Relaxed crystal structures

Li3CuS2 (P-4m2), relaxed in r2SCAN:
{"group": "P-4m2", "cell": {"a": 3.97, "c": 5.583}, "sites": [["Cu", "1a", 0, 0, 0], ["Li", "1b", 0.5, 0.5, 0], ["Li", "1c", 0.5, 0.5, 0.5], ["Li", "1d", 0, 0, 0.5], ["S", "2g", 0, 0.5, 0.2444]]}

Li3CuS2 (R3m), relaxed in r2SCAN:
{"group": "R3m", "cell": {"a": 3.965, "c": 19.395}, "sites": [["S", "3a", 0, 0, 0], ["S", "3a", 0, 0, 0.4974], ["Cu", "3a", 0, 0, 0.1239], ["Li", "3a", 0, 0, 0.3751], ["Li", "3a", 0, 0, 0.6249], ["Li", "3a", 0, 0, 0.8717]]}

Li2TiS3 (Immm), relaxed in r2SCAN:
{"group": "Immm", "cell": {"a": 3.51, "b": 11.12, "c": 4.96}, "sites": [["Ti", "2a", 0, 0, 0], ["Li", "4g", 0, 0.34, 0], ["S", "2c", 0, 0, 0.5], ["S", "4h", 0, 0.3484, 0.5]]}

Li4SnS3 (R-3m), relaxed in r2SCAN:
{"group": "R-3m", "cell": {"a": 4.068, "c": 30.209}, "sites": [["Sn", "3a", 0, 0, 0], ["S", "3b", 0, 0, 0.5], ["S", "6c", 0, 0, 0.2746], ["Li", "6c", 0, 0, 0.418], ["Li", "6c", 0, 0, 0.1931]]}

Li4PbS3 (R-3m), relaxed in r2SCAN:
{"group": "R-3m", "cell": {"a": 4.089, "c": 30.538}, "sites": [["Pb", "3a", 0, 0, 0], ["S", "3b", 0, 0, 0.5], ["S", "6c", 0, 0, 0.2731], ["Li", "6c", 0, 0, 0.419], ["Li", "6c", 0, 0, 0.1927]]}

Li4SeS2 (P4mm), relaxed in r2SCAN:
{"group": "P4mm", "cell": {"a": 4.305, "c": 7.331}, "sites": [["S", "1a", 0, 0, 0], ["Li", "2c", 0.5, 0, 0.1977], ["Li", "2c", 0.5, 0, 0.8082], ["S", "1b", 0.5, 0.5, 0.3376], ["Se", "1b", 0.5, 0.5, 0.641]]}

Li4SeS2 (Cm), relaxed in r2SCAN:
{"group": "Cm", "cell": {"a": 7.174, "b": 4.281, "c": 8.665, "beta": 108.25}, "sites": [["S", "2a", 0, 0, 0], ["Li", "2a", 0.3603, 0, 0.0888], ["Li", "2a", 0.1578, 0, 0.3345], ["S", "2a", 0.529, 0, 0.3767], ["Se", "2a", 0.4697, 0, 0.6153], ["Li", "2a", 0.8456, 0, 0.6831], ["Li", "2a", 0.643, 0, 0.9249]]}

Li4ZnS3 (P3m1), relaxed in r2SCAN:
{"group": "P3m1", "cell": {"a": 3.963, "c": 9.9}, "sites": [["S", "1a", 0, 0, 0], ["Zn", "1a", 0, 0, 0.2198], ["S", "1b", "1/3", "2/3", 0.3296], ["Li", "1c", "2/3", "1/3", 0.4295], ["Li", "1b", "1/3", "2/3", 0.5974], ["S", "1c", "2/3", "1/3", 0.668], ["Li", "1a", 0, 0, 0.7627], ["Li", "1c", "2/3", "1/3", 0.9542]]}

Li3CuS2 (P3m1), relaxed in r2SCAN:
{"group": "P3m1", "cell": {"a": 3.919, "c": 7.395}, "sites": [["S", "1a", 0, 0, 0], ["Cu", "1c", "2/3", "1/3", 0.9827], ["Li", "1b", "1/3", "2/3", 0.1461], ["Li", "1a", 0, 0, 0.3653], ["S", "1b", "1/3", "2/3", 0.4672], ["Li", "1c", "2/3", "1/3", 0.5895]]}
